Relaxed surfaces of InNNi3 (Pm-3m)

Miller indices refer to the conventional cell with roughly a = 3.8 Å. A slab's termination, or an adsorbate's site, needn't be the most stable one. Unless it was free, the lattice is the bulk crystal's, which may come from another functional.

A (100) slab (4 In, 4 N and 12 Ni atoms), relaxed in r2SCAN+rVV10 with the first 10 atoms held:
20
Lattice="3.8246 0 0 0 3.8246 0 0 0 27.7262" pbc="T T F"
Ni 1.912 0 10.995
Ni 0 1.912 10.995
N 1.912 1.912 10.995
In 0 0 12.907
Ni 1.912 1.912 12.907
Ni 1.912 0 14.819
Ni 0 1.912 14.819
N 1.912 1.912 14.819
In 0 0 16.732
Ni 1.912 1.912 16.732
Ni 1.912 0 7.248
Ni 0 1.912 7.248
N 1.912 1.912 7.156
In 0 0 9.056
Ni 1.912 1.912 9.078
Ni 1.912 0 18.634
Ni 0 1.912 18.634
N 1.912 1.912 18.637
Ni 1.912 1.912 20.458
In 0 0 20.768

A (111) slab (12 In, 12 N and 36 Ni atoms), relaxed in r2SCAN+rVV10:
60
Lattice="5.4089 0 0 0 9.3684 0 0 0 27.5889" pbc="T T F"
N 0 0.102 7.492
In 0 3.221 7.955
In 2.704 7.649 8.021
Ni 1.438 0.703 8.264
Ni 3.971 0.703 8.264
Ni 0 7.891 8.311
Ni 2.704 3.177 8.422
Ni 1.398 5.44 8.443
Ni 4.011 5.44 8.443
N 2.704 1.582 9.342
N 0 6.247 9.34
In 0 0.021 10.491
Ni 2.704 0.009 10.496
Ni 1.339 2.327 10.48
Ni 4.07 2.327 10.48
Ni 0 4.679 10.491
In 2.704 4.687 10.527
Ni 1.322 7.055 10.511
Ni 4.087 7.055 10.511
N 0 3.126 11.567
N 2.704 7.806 11.568
Ni 0 1.567 12.681
In 2.704 1.566 12.674
Ni 1.344 3.904 12.709
Ni 4.065 3.904 12.709
In 0 6.237 12.687
Ni 2.704 6.256 12.709
Ni 1.357 8.576 12.689
Ni 4.052 8.576 12.689
N 0 0 13.785
N 2.704 4.684 13.804
Ni 1.36 0.781 14.88
Ni 4.048 0.781 14.88
In 0 3.119 14.915
Ni 2.704 3.117 14.908
Ni 1.348 5.476 14.9
Ni 4.061 5.476 14.9
Ni 0 7.797 14.88
In 2.704 7.816 14.902
N 2.704 1.559 16.021
N 0 6.247 16.021
Ni 2.704 0.005 17.097
Ni 1.365 2.357 17.109
Ni 4.044 2.357 17.109
Ni 0 4.676 17.093
In 2.704 4.663 17.098
Ni 1.382 6.998 17.078
Ni 4.027 6.998 17.078
In 0 9.365 17.062
N 0 3.103 18.247
N 2.704 7.805 18.249
Ni 1.306 8.613 19.146
Ni 4.103 8.613 19.146
Ni 0 1.507 19.167
Ni 1.267 3.981 19.325
Ni 4.142 3.981 19.325
Ni 2.704 6.162 19.278
In 2.704 1.463 19.634
In 0 6.403 19.568
N 2.704 4.582 20.097

A (310) slab (18 In, 18 N and 54 Ni atoms), relaxed in r2SCAN+rVV10:
90
Lattice="7.6493 0 0 0 12.0946 0 0 0 25.2251" pbc="T T F"
In 4.064 8.264 7.49
In 7.41 8.264 7.49
Ni 5.737 4.045 7.622
Ni 1.912 9.563 7.599
N 5.737 2.276 7.809
N 1.912 2.211 7.9
Ni 0.063 2.363 7.921
Ni 3.761 2.363 7.921
Ni 1.912 0.466 8.352
Ni 5.737 0.562 8.52
In 0.218 5.031 8.471
In 3.607 5.031 8.471
Ni 5.737 6.579 8.527
Ni 1.912 7.098 8.468
N 1.912 10.783 8.947
Ni 3.85 10.75 8.95
N 5.737 10.849 8.939
Ni 7.624 10.75 8.95
Ni 1.912 3.155 9.49
Ni 5.737 9.044 9.525
Ni 5.737 2.746 9.679
Ni 1.912 9.131 9.944
In 0.066 1.114 10.174
In 3.758 1.114 10.174
N 5.737 7.258 10.247
N 1.912 7.304 10.282
Ni 3.839 7.255 10.268
Ni 7.635 7.255 10.268
Ni 1.912 5.466 10.657
Ni 5.737 11.457 10.767
Ni 5.737 5.459 10.852
Ni 1.912 11.441 10.855
Ni 0.018 3.622 11.311
Ni 3.806 3.622 11.311
N 5.737 3.632 11.292
N 1.912 3.668 11.315
In 3.88 9.666 11.466
In 7.594 9.666 11.466
Ni 1.912 1.813 11.965
Ni 5.737 1.805 11.975
Ni 1.912 7.842 12.115
Ni 5.737 7.852 12.085
Ni 0 0 12.613
N 1.912 0.004 12.633
Ni 3.825 0 12.613
In 0 6.047 12.613
In 3.825 6.047 12.613
N 5.737 12.09 12.592
Ni 1.912 4.243 13.141
Ni 5.737 4.252 13.11
Ni 1.912 10.289 13.25
Ni 5.737 10.282 13.26
In 0.056 2.429 13.759
In 3.769 2.429 13.759
N 5.737 8.427 13.91
N 1.912 8.463 13.933
Ni 3.843 8.472 13.914
Ni 7.631 8.472 13.914
Ni 5.737 0.653 14.371
Ni 1.912 6.636 14.373
Ni 1.912 0.638 14.458
Ni 5.737 6.629 14.568
N 5.737 4.791 14.944
Ni 0.015 4.839 14.958
N 1.912 4.837 14.978
Ni 3.81 4.839 14.958
In 3.891 10.981 15.051
In 7.583 10.981 15.051
Ni 5.737 2.964 15.281
Ni 1.912 9.348 15.546
Ni 1.912 3.051 15.7
Ni 5.737 8.94 15.735
N 1.912 1.246 16.286
Ni 0.025 1.344 16.276
Ni 3.8 1.344 16.276
N 5.737 1.311 16.278
Ni 1.912 5.516 16.698
Ni 1.912 11.532 16.705
Ni 5.737 4.997 16.758
In 4.042 7.063 16.754
In 7.431 7.063 16.754
Ni 5.737 11.628 16.873
Ni 3.888 9.731 17.304
Ni 7.586 9.731 17.304
N 5.737 9.883 17.325
N 1.912 9.819 17.416
Ni 5.737 2.532 17.626
Ni 1.912 8.05 17.604
In 0.24 3.83 17.735
In 3.585 3.83 17.735

A (210) slab (12 In, 12 N and 36 Ni atoms), relaxed in r2SCAN+rVV10:
60
Lattice="7.6493 0 0 0 8.5522 0 0 0 24.6026" pbc="T T F"
In 0.054 8.404 7.06
Ni 1.889 4.147 7.571
Ni 7.611 2.401 8.087
N 1.995 2.45 8.056
N 5.743 2.506 8.101
Ni 3.896 2.606 8.177
Ni 1.753 6.727 8.189
Ni 5.843 7.003 8.167
In 3.981 5.281 8.311
In 7.444 5.084 8.512
Ni 1.833 0.806 8.845
Ni 5.843 0.877 8.893
Ni 5.68 3.426 9.72
N 1.924 7.686 9.726
Ni 3.82 7.689 9.748
Ni 1.956 3.206 9.819
N 5.716 7.75 9.789
Ni 7.648 7.741 9.878
Ni 5.72 5.972 10.526
In 3.861 1.643 10.623
Ni 1.904 6.009 10.625
In 7.628 1.711 10.652
N 1.908 4.274 11.355
Ni 3.821 4.269 11.372
N 5.722 4.291 11.412
Ni 7.635 4.3 11.377
Ni 1.912 0.003 11.476
Ni 5.747 8.534 11.536
Ni 1.912 2.553 12.277
Ni 5.736 2.578 12.326
In 3.823 6.845 12.27
In 7.647 6.839 12.333
Ni 1.922 5.149 13.067
Ni 5.737 5.128 13.127
N 1.897 0.84 13.191
Ni 3.81 0.831 13.226
N 5.733 0.858 13.247
Ni 7.645 0.863 13.231
In 3.803 3.421 13.95
In 0.036 3.488 13.979
Ni 5.729 7.674 13.977
Ni 1.895 7.712 14.076
Ni 3.823 5.943 14.724
Ni 5.781 1.926 14.784
N 1.891 5.934 14.814
Ni 1.856 1.705 14.882
N 5.748 5.997 14.876
Ni 7.645 5.994 14.854
Ni 2.018 4.254 15.71
Ni 5.658 4.325 15.757
In 3.619 0.047 16.091
In 0.156 8.402 16.291
Ni 0.071 2.525 16.426
Ni 2.018 6.68 16.436
Ni 5.578 6.957 16.414
N 1.918 2.625 16.501
Ni 3.786 2.731 16.515
N 5.819 2.681 16.546
Ni 5.713 0.984 17.032
In 3.879 5.28 17.542
